Relaxed crystal structures

BaMgTe2 (Pnma), relaxed in r2SCAN+rVV10:
{"group": "Pnma", "cell": {"a": 8.168, "b": 4.59, "c": 15.476}, "sites": [["Ba", "4c", 0.161, 0.25, 0.1361], ["Mg", "4c", 0.295, 0.25, 0.8716], ["Te", "4c", 0.0666, 0.25, 0.7348], ["Te", "4c", 0.2615, 0.25, 0.4674]]}

CsHoTe2 (P63/mmc), relaxed in r2SCAN+rVV10:
{"group": "P6_3/mmc", "cell": {"a": 4.469, "c": 17.684}, "sites": [["Cs", "2c", "1/3", "2/3", 0.25], ["Ho", "2a", 0, 0, 0], ["Te", "4f", "1/3", "2/3", 0.5954]]}

CsHoTe2 (R-3m), relaxed in r2SCAN+rVV10:
{"group": "R-3m", "cell": {"a": 4.473, "c": 26.554}, "sites": [["Cs", "3a", 0, 0, 0], ["Ho", "3b", 0, 0, 0.5], ["Te", "6c", 0, 0, 0.2301]]}

ErAgTe2 (P3m1), relaxed in r2SCAN+rVV10:
{"group": "P3m1", "cell": {"a": 4.415, "c": 7.287}, "sites": [["Er", "1a", 0, 0, 0], ["Te", "1b", "1/3", "2/3", 0.2437], ["Te", "1c", "2/3", "1/3", 0.7797], ["Ag", "1c", "2/3", "1/3", 0.4057]]}
